Relaxed crystal structures

Sr24Nb15O60(SeO4) (R3m), relaxed in r2SCAN:
{"group": "R3m", "cell": {"a": 11.843, "c": 40.086}, "sites": [["Sr", "3a", 0, 0, 0], ["Sr", "3a", 0, 0, 0.0976], ["Sr", "3a", 0, 0, 0.1976], ["Sr", "3a", 0, 0, 0.4951], ["Sr", "3a", 0, 0, 0.598], ["Sr", "3a", 0, 0, 0.6963], ["Sr", "9b", 0.1624, 0.8376, 0.5281], ["Sr", "9b", 0.1642, 0.8358, 0.0291], ["Sr", "9b", 0.166, 0.834, 0.9316], ["Sr", "9b", 0.167, 0.833, 0.3345], ["Sr", "9b", 0.1677, 0.8323, 0.8351], ["Sr", "9b", 0.1699, 0.8301, 0.4318], ["Nb", "3a", 0, 0, 0.3022], ["Nb", "3a", 0, 0, 0.8017], ["Nb", "3a", 0, 0, 0.8956], ["Nb", "9b", 0.1634, 0.8366, 0.1329], ["Nb", "9b", 0.1649, 0.8351, 0.6332], ["Nb", "9b", 0.1678, 0.8322, 0.7297], ["Nb", "9b", 0.1693, 0.8307, 0.2294], ["Se", "3a", 0, 0, 0.3912], ["O", "3a", 0, 0, 0.2567], ["O", "3a", 0, 0, 0.4333], ["O", "3a", 0, 0, 0.756], ["O", "3a", 0, 0, 0.9411], ["O", "9b", 0.0813, 0.9187, 0.1517], ["O", "9b", 0.081, 0.919, 0.6498], ["O", "9b", 0.0864, 0.9136, 0.3842], ["O", "9b", 0.0858, 0.9142, 0.8813], ["O", "9b", 0.1499, 0.8501, 0.0879], ["O", "9b", 0.1609, 0.8391, 0.5876], ["O", "9b", 0.1681, 0.8319, 0.7754], ["O", "9b", 0.1756, 0.8244, 0.275], ["O", "9b", 0.248, 0.752, 0.4832], ["O", "9b", 0.2475, 0.7525, 0.9832], ["O", "9b", 0.2523, 0.7477, 0.2112], ["O", "9b", 0.2519, 0.7481, 0.7131], ["O", "18c", 0.0031, 0.2499, 0.4796], ["O", "18c", 0.0031, 0.2523, 0.9812], ["O", "18c", 0.0835, 0.4141, 0.8821], ["O", "18c", 0.0845, 0.4146, 0.3813]]}

Sr24Nb15TeO64 (R3m), relaxed in r2SCAN:
{"group": "R3m", "cell": {"a": 11.882, "c": 40.082}, "sites": [["Sr", "3a", 0, 0, 0], ["Sr", "3a", 0, 0, 0.0978], ["Sr", "3a", 0, 0, 0.1973], ["Sr", "3a", 0, 0, 0.4963], ["Sr", "3a", 0, 0, 0.5978], ["Sr", "3a", 0, 0, 0.6967], ["Sr", "9b", 0.162, 0.838, 0.0286], ["Sr", "9b", 0.1624, 0.8376, 0.5282], ["Sr", "9b", 0.1675, 0.8325, 0.8352], ["Sr", "9b", 0.1668, 0.8332, 0.9316], ["Sr", "9b", 0.1687, 0.8313, 0.3345], ["Sr", "9b", 0.1716, 0.8284, 0.4323], ["Nb", "3a", 0, 0, 0.3023], ["Nb", "3a", 0, 0, 0.8022], ["Nb", "3a", 0, 0, 0.8958], ["Nb", "9b", 0.1638, 0.8362, 0.1329], ["Nb", "9b", 0.1648, 0.8352, 0.6331], ["Nb", "9b", 0.1674, 0.8326, 0.7298], ["Nb", "9b", 0.1688, 0.8312, 0.2294], ["Te", "3a", 0, 0, 0.3903], ["O", "3a", 0, 0, 0.2567], ["O", "3a", 0, 0, 0.4364], ["O", "3a", 0, 0, 0.7566], ["O", "3a", 0, 0, 0.9413], ["O", "9b", 0.0814, 0.9186, 0.151], ["O", "9b", 0.081, 0.919, 0.6497], ["O", "9b", 0.0857, 0.9143, 0.8817], ["O", "9b", 0.0921, 0.9079, 0.3842], ["O", "9b", 0.1519, 0.8481, 0.0877], ["O", "9b", 0.1601, 0.8399, 0.5876], ["O", "9b", 0.1669, 0.8331, 0.7755], ["O", "9b", 0.1737, 0.8263, 0.275], ["O", "9b", 0.2482, 0.7518, 0.4837], ["O", "9b", 0.2478, 0.7522, 0.9834], ["O", "9b", 0.2521, 0.7479, 0.2118], ["O", "9b", 0.2516, 0.7484, 0.7131], ["O", "18c", 0.0027, 0.2511, 0.48], ["O", "18c", 0.0028, 0.252, 0.9809], ["O", "18c", 0.0842, 0.4148, 0.882], ["O", "18c", 0.0864, 0.4176, 0.3813]]}

Sr24SnNb15O64 (R3m), relaxed in r2SCAN:
{"group": "R3m", "cell": {"a": 11.868, "c": 40.218}, "sites": [["Sr", "3a", 0, 0, 0], ["Sr", "3a", 0, 0, 0.0965], ["Sr", "3a", 0, 0, 0.1933], ["Sr", "3a", 0, 0, 0.5002], ["Sr", "3a", 0, 0, 0.5967], ["Sr", "3a", 0, 0, 0.694], ["Sr", "9b", 0.166, 0.834, 0.4295], ["Sr", "9b", 0.1659, 0.8341, 0.8327], ["Sr", "9b", 0.1664, 0.8336, 0.93], ["Sr", "9b", 0.1672, 0.8328, 0.5274], ["Sr", "9b", 0.1678, 0.8322, 0.3325], ["Sr", "9b", 0.1696, 0.8304, 0.0271], ["Sn", "3a", 0, 0, 0.3934], ["Nb", "3a", 0, 0, 0.2979], ["Nb", "3a", 0, 0, 0.7987], ["Nb", "3a", 0, 0, 0.895], ["Nb", "9b", 0.1662, 0.8338, 0.2278], ["Nb", "9b", 0.1665, 0.8335, 0.728], ["Nb", "9b", 0.1672, 0.8328, 0.132], ["Nb", "9b", 0.1671, 0.8329, 0.6321], ["O", "3a", 0, 0, 0.2524], ["O", "3a", 0, 0, 0.4418], ["O", "3a", 0, 0, 0.7532], ["O", "3a", 0, 0, 0.9404], ["O", "9b", 0.0817, 0.9183, 0.1465], ["O", "9b", 0.0815, 0.9185, 0.6467], ["O", "9b", 0.085, 0.915, 0.8797], ["O", "9b", 0.0898, 0.9102, 0.3787], ["O", "9b", 0.1652, 0.8348, 0.2732], ["O", "9b", 0.1661, 0.8339, 0.7735], ["O", "9b", 0.1684, 0.8316, 0.5867], ["O", "9b", 0.1685, 0.8315, 0.0866], ["O", "9b", 0.2482, 0.7518, 0.4805], ["O", "9b", 0.2481, 0.7519, 0.9795], ["O", "9b", 0.2518, 0.7482, 0.2134], ["O", "9b", 0.2519, 0.7481, 0.7133], ["O", "18c", 0.0037, 0.252, 0.4807], ["O", "18c", 0.0038, 0.2522, 0.9807], ["O", "18c", 0.0851, 0.4145, 0.8793], ["O", "18c", 0.0868, 0.4169, 0.3795]]}

Sr3Nb2O8 (R-3m), relaxed in HSEsol:
{"group": "R-3m", "cell": {"a": 5.881, "c": 19.854}, "sites": [["Sr", "3a", 0, 0, 0], ["Sr", "6c", 0, 0, 0.1939], ["Nb", "6c", 0, 0, 0.4039], ["O", "6c", 0, 0, 0.3128], ["O", "18h", 0.163, 0.837, 0.1006]]}
